Relaxed structures: amorphous SiO2/HfO2 with an oxide layer of 50% C and 50% Ga

Each slab has the added oxide between SiO2 below and HfO2 above. Learned potentials melted, quenched and relaxed it. DFT then relaxed only its middle, for up to 12 steps.

A slab (C4Ga4Hf24O110Si24), relaxed in r2SCAN:
166
Lattice="10.5 0 0 0 10.5 0 0 0 29" pbc="T T F"
O 4.651 5.591 5.039
O 7.371 4.934 5.067
O 1.428 1.684 5.314
O 9.384 2.866 5.309
O 2.756 3.813 5.275
O 6.246 7.569 5.254
O 9.777 0.232 5.579
Si 6.162 5.963 5.556
O 4.251 1.66 5.741
Si 10.389 1.69 5.883
O 6.855 2.518 5.919
Si 8.045 3.649 5.896
Si 3.29 5.213 5.858
O 2.093 6.323 5.87
O 6.211 10.37 5.88
Si 2.782 2.344 5.963
O 8.3 8.687 6.027
O 0.492 8.458 6.217
Si 6.706 8.83 6.2
Si 5.757 1.38 6.354
Si 9.676 9.382 6.463
Si 1.117 7.121 6.909
O 6.214 5.723 7.162
O 8.59 4.231 7.335
O 3.717 4.89 7.388
O 10.267 6.33 7.395
O 10.495 1.789 7.514
O 2.528 2.356 7.582
O 6.161 8.542 7.697
O 5.701 1.542 7.967
O 9.468 9.701 8.033
O 0.676 4.146 8.199
Si 9.78 4.975 8.161
Si 5.046 5.304 8.194
O 2.06 7.514 8.18
Si 1.121 2.605 8.356
O 5.518 3.975 8.99
O 5.289 6.578 9.237
Si 6.103 8.045 9.241
Si 5.508 2.394 9.285
Si 9.141 9.154 9.549
O 9.451 5.23 9.716
Si 1.467 7.685 9.717
O 7.707 8.322 9.667
O 10.433 8.212 9.835
O 1.252 2.087 9.861
O 4.144 2.085 10.077
O 6.683 1.726 10.182
O 5.16 8.863 10.288
O 1.353 6.229 10.443
O 2.497 8.703 10.386
O 9.208 10.348 10.692
Si 0.04 5.387 10.934
O 7.052 4.502 11.261
Si 3.838 9.008 11.251
Si 1.225 2.523 11.421
O 0.577 3.977 11.499
Si 3.977 1.642 11.62
O 3.764 0.067 11.705
Si 6.789 1.377 11.741
C 6.547 5.419 11.757
Si 9.392 0.756 12.055
O 8.257 1.939 12.117
O 2.685 2.458 12.126
O 9.717 6.051 12.126
O 0.344 1.405 12.183
O 6.055 6.352 12.242
O 6.783 10.307 12.246
O 5.41 2.023 12.402
O 3.703 8.147 12.601
O 8.404 8.116 12.782
Si 9.685 7.206 13.247
Si 7.728 9.48 13.315
O 9.062 10.453 13.444
O 0.622 7.875 13.463
O 6.537 4.043 14.104
Hf 2.569 7.88 14.233
O 2.037 10.173 14.185
O 1.92 5.784 14.384
C 1.932 0.778 14.574
Ga 5.833 2.529 14.673
O 3.459 4.114 14.651
C 3.119 5.262 14.689
O 9.166 6.465 14.655
O 6.937 9.24 14.7
O 4.574 1.267 14.921
O 1.785 1.856 14.925
Ga 7.638 5.186 14.944
O 3.912 6.31 15
O 0.07 4.212 15.454
O 6.689 6.645 15.467
O 6.992 1.345 15.631
O 4.018 8.852 15.582
O 9.752 2.194 15.741
C 9.611 3.461 15.769
O 9.451 9.22 15.931
Hf 5.455 10.327 15.903
O 8.452 3.961 16.119
O 1.62 7.87 16.087
Hf 0.423 6.185 16.183
Hf 8.741 0.519 16.309
Hf 8.006 7.938 16.383
Hf 5.031 6.7 16.795
O 7.232 9.713 17.243
O 9.227 6.534 17.308
Hf 2.696 9.04 17.401
O 1.531 0.207 17.521
O 4.798 4.932 17.474
O 1.356 5.384 17.58
O 4.42 10.474 17.634
O 6.755 7.12 17.93
O 3.996 7.693 18.076
O 9.147 0.813 18.22
O 1.434 8.187 18.809
O 4.807 2.61 19.074
O 0.783 2.873 19.08
Ga 8.119 10.023 19.132
Hf 0.858 0.959 19.167
Ga 1.12 4.63 19.201
Hf 8.081 6.33 19.205
Hf 4.671 4.502 19.352
O 8.734 8.2 19.358
Hf 4.668 0.743 19.459
O 6.495 5.201 19.935
O 10.054 5.722 19.874
O 6.486 10.44 19.927
O 2.788 0.204 19.952
O 2.807 4.955 19.979
Hf 0.212 7.977 20.126
O 10.108 10.041 20.088
O 1.142 1.343 21.638
O 4.636 1.341 21.632
O 8.145 1.345 21.63
O 1.142 6.591 21.635
O 4.639 6.592 21.635
O 8.143 6.595 21.632
O 1.14 4.069 21.828
O 4.637 4.071 21.824
O 8.139 4.073 21.825
O 1.142 9.318 21.826
O 4.638 9.32 21.831
O 8.142 9.324 21.826
Hf 2.888 5.19 22.12
Hf 6.389 5.19 22.118
Hf 9.889 5.189 22.118
Hf 2.89 10.439 22.124
Hf 6.39 10.438 22.117
Hf 9.893 10.441 22.119
Hf 1.139 2.605 23.22
Hf 4.638 2.604 23.213
Hf 8.139 2.603 23.213
Hf 1.14 7.854 23.218
Hf 4.64 7.853 23.219
Hf 8.141 7.856 23.215
O 2.891 1.316 23.593
O 6.391 1.314 23.583
O 9.89 1.315 23.59
O 2.89 3.757 23.646
O 6.387 3.754 23.64
O 9.887 3.756 23.644
O 2.889 6.565 23.59
O 6.391 6.565 23.587
O 9.89 6.566 23.586
O 6.39 9.006 23.643
O 9.89 9.008 23.644
O 2.888 9.006 23.65

A slab (C4Ga4Hf24O110Si24), relaxed in r2SCAN:
166
Lattice="10.5 0 0 0 10.5 0 0 0 30" pbc="T T F"
O 0.847 8.879 5.365
O 0.932 1.259 5.581
O 0.265 6.257 5.692
O 2.784 7.264 5.707
Si 1.23 7.497 6.135
Si 0.783 10.255 6.216
O 1.045 3.868 6.286
O 5.348 8.243 6.317
O 8.918 4.305 6.354
O 4.71 5.647 6.445
Si 10.377 4.962 6.599
Si 4.135 7.156 6.564
Si 1.398 2.364 6.71
O 9.794 10.191 6.813
O 8.168 1.87 6.936
O 2.973 2.084 7.011
O 4.761 0.127 7.102
O 6.418 3.913 7.132
O 2.071 10.156 7.234
Si 7.937 3.423 7.309
O 7.31 9.97 7.317
Si 5.804 9.42 7.386
Si 8.584 0.428 7.56
Si 3.33 0.616 7.641
Si 5.347 4.935 7.761
O 1.03 7.616 7.765
O 0.608 2.029 8.091
O 3.703 7.353 8.123
O 10.328 5.417 8.161
O 4.253 4.157 8.67
O 5.888 6.121 8.783
O 8.192 3.64 8.883
Si 0.256 6.779 8.93
O 5.713 8.797 8.889
O 9.165 0.664 9.081
O 3.46 0.611 9.248
Si 4.938 7.411 9.18
Si 10.479 1.552 9.489
O 9.582 7.689 9.631
O 1.293 6.352 10.12
Si 4.085 3.558 10.164
O 1.06 0.702 10.306
O 2.678 2.792 10.325
O 10.128 2.846 10.381
Si 8.692 3.567 10.4
Si 2.609 1.168 10.528
O 5.287 2.499 10.457
O 4.463 7.329 10.714
O 8.781 5.036 11.092
Si 9.82 8.361 11.093
O 4.09 4.769 11.224
O 7.736 2.651 11.286
O 0.921 8.7 11.252
Si 1.342 7.135 11.536
O 6.536 0.336 11.618
Si 6.319 1.954 11.583
O 8.658 9.245 11.627
Si 4.085 6.234 11.86
O 3.11 0.775 11.993
O 10.201 6.955 12.124
O 2.577 6.669 12.389
Si 9.273 5.565 12.547
Si 7.549 10.003 12.6
O 5.856 2.503 13.014
O 10.431 4.631 13.114
O 5.087 6.267 13.088
O 1.075 2.255 13.456
O 8.128 6.099 13.492
O 6.828 8.844 13.498
O 8.29 0.537 13.555
Hf 2.59 1.127 13.897
O 2.011 9.486 14.048
Si 0.183 3.399 14.161
Hf 6.416 6.797 14.36
O 4.939 0.48 14.503
Si 5.259 2.095 14.457
O 3.761 2.651 14.549
O 9.223 2.902 14.687
C 1.366 9.702 15.126
Ga 6.044 9.666 15.131
Ga 8.197 1.41 15.153
O 6.476 2.529 15.482
O 0.827 3.926 15.546
O 1.431 0.388 15.616
O 2.891 6.134 15.621
O 5.52 8.04 15.576
O 0.644 8.776 15.687
O 6.225 5.592 16.044
O 7.388 10.408 16.108
C 3.065 5.311 16.411
O 8.333 7.468 16.712
Ga 6.718 3.928 16.772
O 9.059 1.558 16.855
Hf 9.97 3.347 16.912
O 3.746 1.274 17.134
O 8.421 4.449 17.143
O 3.27 4.495 17.206
Hf 10.122 7.962 17.231
Ga 6.768 6.83 17.428
Hf 8.01 0.275 18.077
O 0.699 6.621 18.101
O 5.993 8.486 18.117
C 3.583 1.647 18.206
O 5.923 3.319 18.266
O 4.256 7.109 18.329
O 9.844 9.572 18.365
C 4.751 8.263 18.475
O 6.171 0.589 18.652
O 0.289 3.144 18.66
O 6.553 5.998 19.049
O 4.164 9.192 19.14
O 3.423 1.986 19.302
O 8.329 1.83 19.431
O 9.132 7.003 19.847
Hf 6.563 2.743 19.961
O 7.882 9.67 20.009
Hf 0.802 6.259 20.055
O 2.725 5.94 20.174
Hf 5.896 9.843 20.21
Hf 4.62 6.138 20.314
Hf 9.906 2.798 20.364
O 8.2 4.076 20.492
Hf 9.838 9.543 20.468
Hf 7.728 5.986 20.647
O 0.089 0.863 20.845
O 5.693 4.537 20.928
O 5.807 7.739 20.94
O 0.661 8.095 20.937
O 5.81 1.124 21.023
O 0.364 4.516 20.965
O 4.344 2.705 22.594
O 9.591 2.704 22.59
O 4.339 6.197 22.596
O 9.588 6.197 22.598
O 4.342 9.696 22.597
O 9.591 9.694 22.596
O 1.617 2.7 22.791
O 6.868 2.699 22.786
O 1.614 6.199 22.799
O 6.865 6.198 22.793
O 1.616 9.697 22.794
O 6.866 9.697 22.791
Hf 0.504 0.949 23.077
Hf 5.754 0.949 23.079
Hf 0.501 4.448 23.083
Hf 5.751 4.448 23.078
Hf 0.501 7.948 23.086
Hf 5.751 7.946 23.08
Hf 3.089 2.699 24.178
Hf 8.338 2.699 24.174
Hf 3.087 6.197 24.183
Hf 8.336 6.197 24.181
Hf 3.087 9.697 24.181
Hf 8.336 9.697 24.178
O 4.382 0.95 24.549
O 9.63 0.951 24.544
O 1.941 0.949 24.604
O 7.191 0.95 24.604
O 1.939 4.447 24.61
O 4.38 4.448 24.552
O 7.189 4.447 24.604
O 9.63 4.447 24.554
O 4.379 7.947 24.551
O 7.188 7.949 24.606
O 9.629 7.948 24.556
O 1.939 7.95 24.613
